Relaxed structures: Fm-3m LaBi(100) on Cm AlGa3N4(010) [wurtzite (11-20)]

5 cells of LaBi(100) on 2 of AlGa3N4(010), with [031] along [101]; the film is strained by +4.5% and −2.0% in the plane and −0.1% along its normal. The learned potential PET-MAD placed the film on the substrate, for up to three pairs of terminations. DFT then relaxed up to 6 Å on each side of the interface, with the rest of the substrate held and the rest of the film rigid, and the same atoms of each slab alone.

The interface (24 Al, 20 Bi, 72 Ga, 20 La and 96 N atoms), relaxed in r2SCAN+rVV10:
232
Lattice="0.0009 10.2742 0 -10.9508 0 0 0 0 43.2" pbc="T T F"
N -10.074 0.645 6.691
N -4.598 0.645 6.691
N -10.047 5.853 6.733
N -4.572 5.853 6.733
N -8.239 8.364 6.746
N -2.763 8.364 6.746
N -8.195 3.216 6.799
N -2.72 3.216 6.799
Ga -8.413 5.029 6.94
Ga -2.938 5.029 6.94
Ga -8.393 10.172 6.943
Ga -2.918 10.172 6.943
Ga -9.868 2.449 6.955
Ga -4.393 2.449 6.955
Al -9.858 7.612 6.974
Al -4.383 7.612 6.974
Ga -5.501 0.002 8.259
Ga -0.025 0.002 8.259
N -7.305 0.691 8.299
N -1.829 0.691 8.299
Al -7.286 2.589 8.291
Al -1.81 2.589 8.291
N -5.515 3.203 8.309
N -0.04 3.203 8.309
Ga -5.489 5.155 8.259
Ga -0.014 5.155 8.259
N -7.301 5.781 8.301
N -1.826 5.781 8.301
Ga -7.281 7.72 8.27
Ga -1.806 7.72 8.27
N -10.914 8.324 8.324
N -5.439 8.324 8.324
Ga -8.213 0.014 9.916
Ga -2.738 0.014 9.916
N -10.051 0.633 9.88
N -4.576 0.633 9.88
Ga -10.031 2.582 9.917
Ga -4.556 2.582 9.917
N -8.167 3.173 9.898
N -2.692 3.173 9.898
Ga -8.22 5.136 9.91
Ga -2.744 5.136 9.91
N -10.042 5.814 9.885
N -4.567 5.814 9.885
Al -10.029 7.716 9.916
Al -4.553 7.716 9.916
N -8.237 8.336 9.892
N -2.762 8.336 9.892
N -7.292 0.689 11.473
N -1.817 0.689 11.473
Al -7.297 2.587 11.473
Al -1.822 2.587 11.473
N -5.51 3.205 11.473
N -0.035 3.205 11.473
Ga -10.941 5.158 11.473
Ga -5.465 5.158 11.473
N -7.299 5.774 11.473
N -1.823 5.774 11.473
Ga -7.298 7.718 11.473
Ga -1.823 7.718 11.473
N -10.909 8.312 11.473
N -5.434 8.312 11.473
Ga -5.475 10.273 11.473
Ga 0.001 10.273 11.473
Ga -8.204 0.021 13.054
Ga -2.728 0.021 13.054
N -10.037 0.637 13.054
N -4.562 0.637 13.054
Ga -10.037 2.581 13.054
Ga -4.561 2.581 13.054
N -8.172 3.175 13.054
N -2.697 3.175 13.054
Ga -8.213 5.136 13.054
Ga -2.737 5.136 13.054
N -10.03 5.827 13.054
N -4.554 5.827 13.054
Al -10.035 7.724 13.054
Al -4.559 7.724 13.054
N -8.247 8.342 13.054
N -2.772 8.342 13.054
N -7.292 0.689 14.635
N -1.817 0.689 14.635
Al -7.297 2.587 14.635
Al -1.822 2.587 14.635
N -5.51 3.205 14.635
N -0.035 3.205 14.635
Ga -10.941 5.158 14.635
Ga -5.465 5.158 14.635
N -7.299 5.774 14.635
N -1.823 5.774 14.635
Ga -7.298 7.718 14.635
Ga -1.823 7.718 14.635
N -10.909 8.312 14.635
N -5.434 8.312 14.635
Ga -5.475 10.273 14.635
Ga 0.001 10.273 14.635
Ga -8.204 0.021 16.215
Ga -2.728 0.021 16.215
N -10.037 0.637 16.215
N -4.562 0.637 16.215
Ga -10.037 2.581 16.215
Ga -4.561 2.581 16.215
N -8.172 3.175 16.215
N -2.697 3.175 16.215
Ga -8.213 5.136 16.215
Ga -2.737 5.136 16.215
N -10.03 5.827 16.215
N -4.554 5.827 16.215
Al -10.035 7.724 16.215
Al -4.559 7.724 16.215
N -8.247 8.342 16.215
N -2.772 8.342 16.215
N -7.292 0.689 17.796
N -1.817 0.689 17.796
Al -7.297 2.587 17.796
Al -1.822 2.587 17.796
N -5.51 3.205 17.796
N -0.035 3.205 17.796
Ga -10.941 5.158 17.796
Ga -5.465 5.158 17.796
N -7.299 5.774 17.796
N -1.823 5.774 17.796
Ga -7.298 7.718 17.796
Ga -1.823 7.718 17.796
N -10.909 8.312 17.796
N -5.434 8.312 17.796
Ga -5.475 10.273 17.796
Ga 0.001 10.273 17.796
N -4.537 0.643 19.339
N -2.724 3.2 19.322
Ga -8.2 0.01 19.381
Ga -2.711 0.014 19.367
N -10.024 0.643 19.371
Ga -10.046 2.59 19.383
Ga -4.573 2.586 19.355
N -8.194 3.176 19.367
Ga -8.223 5.139 19.394
Ga -2.737 5.157 19.388
N -10.041 5.826 19.403
N -4.565 5.815 19.39
Al -10.023 7.727 19.395
Al -4.55 7.71 19.366
N -8.229 8.331 19.401
N -2.756 8.341 19.382
N -1.775 0.718 20.91
Al -7.343 2.566 20.94
Al -1.839 2.621 20.851
N -5.564 3.187 20.892
N -5.418 8.288 20.938
Ga -5.468 10.245 20.858
Ga -10.913 0.021 20.964
N -7.288 0.653 20.974
N -0.056 3.233 20.958
Ga -5.507 5.127 20.956
Ga -10.946 5.188 21.014
N -7.344 5.747 21.014
N -1.829 5.808 20.976
Ga -7.289 7.688 20.999
Ga -1.771 7.742 20.956
N -10.858 8.332 21
N -2.83 3.285 22.345
N -4.471 0.639 22.396
Ga -2.663 0.043 22.509
N -9.965 0.689 22.539
Ga -4.632 2.558 22.475
N -8.258 3.151 22.533
Al -4.492 7.661 22.507
N -2.726 8.391 22.516
Ga -10.107 2.639 22.602
Ga -8.248 5.117 22.646
Ga -2.766 5.243 22.589
N -4.609 5.78 22.556
Al -10.004 7.75 22.64
N -8.194 8.276 22.643
Ga -8.176 10.221 22.601
N -10.075 5.847 22.665
Al -1.798 2.6 23.629
Ga -5.492 10.004 23.652
Al -7.281 2.353 23.921
N -1.745 0.864 23.987
N -5.639 3.065 23.972
N -5.335 8.224 24.028
Ga -0.004 0.144 24.07
N -7.102 0.535 24.113
N -0.238 3.327 24.106
Ga -5.503 4.936 24.082
Ga -1.742 7.912 24.123
Ga -0.21 5.229 24.21
N -7.299 5.643 24.241
N -2.006 5.997 24.208
Ga -7.139 7.577 24.195
N -10.844 8.496 24.174
Bi -9.042 1.608 26.398
La -3.348 6.535 26.447
La -5.912 0.597 26.549
La -7.782 4.821 26.519
La -1.161 2.429 26.569
Bi -4.36 3.584 26.57
La -10.18 8.621 26.595
Bi -2.564 9.597 26.572
Bi -0.001 5.546 26.896
Bi -7.016 7.9 26.917
Bi -5.72 0.516 29.896
La -8.994 1.516 29.912
Bi -1.315 2.511 29.914
La -4.597 3.591 29.923
Bi -7.85 4.577 29.934
Bi -3.491 6.635 29.929
La -2.416 9.696 29.891
La -0.227 5.618 30.012
La -6.782 7.678 30.009
Bi -10.112 8.729 29.978
Bi -8.986 1.516 33.209
Bi -4.606 3.571 33.209
Bi -0.225 5.626 33.209
Bi -6.795 7.681 33.209
Bi -2.415 9.735 33.209
La -5.694 0.487 33.281
La -1.313 2.542 33.281
La -7.884 4.597 33.281
La -3.503 6.652 33.281
La -10.073 8.707 33.281
La -8.987 1.52 36.411
La -4.606 3.575 36.411
La -0.226 5.63 36.411
La -6.796 7.685 36.411
La -2.415 9.74 36.411
Bi -5.698 0.49 36.563
Bi -1.317 2.545 36.563
Bi -7.887 4.6 36.563
Bi -3.507 6.655 36.563
Bi -10.077 8.71 36.563

The strained slab of Fm-3m LaBi(100) alone (20 Bi and 20 La atoms), relaxed in r2SCAN+rVV10:
40
Lattice="0.0009 10.2742 0 -10.9508 0 0 0 0 23.04" pbc="T T F"
Bi -9.243 1.256 6.523
Bi -4.862 3.311 6.523
Bi -0.482 5.366 6.523
Bi -7.052 7.421 6.523
Bi -2.671 9.476 6.523
La -5.957 0.229 6.686
La -1.577 2.283 6.686
La -8.147 4.338 6.686
La -3.767 6.393 6.686
La -10.337 8.448 6.686
La -9.239 1.254 9.848
La -4.858 3.308 9.848
La -0.477 5.363 9.848
La -7.048 7.418 9.848
La -2.667 9.473 9.848
Bi -5.953 0.226 9.915
Bi -1.573 2.281 9.915
Bi -8.143 4.336 9.915
Bi -3.763 6.391 9.915
Bi -10.333 8.446 9.915
Bi -9.235 1.251 13.15
Bi -4.855 3.306 13.15
Bi -0.474 5.361 13.15
Bi -7.045 7.416 13.15
Bi -2.664 9.47 13.15
La -5.943 0.222 13.222
La -1.562 2.277 13.222
La -8.133 4.332 13.222
La -3.752 6.387 13.222
La -10.322 8.442 13.222
La -9.236 1.255 16.351
La -4.855 3.31 16.351
La -0.475 5.365 16.351
La -7.045 7.42 16.351
La -2.664 9.475 16.351
Bi -5.947 0.226 16.504
Bi -1.566 2.28 16.504
Bi -8.136 4.335 16.504
Bi -3.756 6.39 16.504
Bi -10.326 8.445 16.504
